Relaxed structures from a DFT study of Zr3P (P42/n)

They can include metastable forms and reference structures, such as a clean host or a free molecule. Learned potentials proposed many of the starting structures, and made any amorphous part.

A crystal (Zr3P), relaxed in rev-vdW-DF2:
{"group": "P4_2/n", "origin": 2, "cell": {"a": 10.787, "c": 5.345}, "sites": [["P", "8g", 0.0437, 0.2905, 0.4632], ["Zr", "8g", 0.0349, 0.9294, 0.7652], ["Zr", "8g", 0.1126, 0.2769, 0.9711], ["Zr", "8g", 0.1429, 0.8347, 0.2885]]}
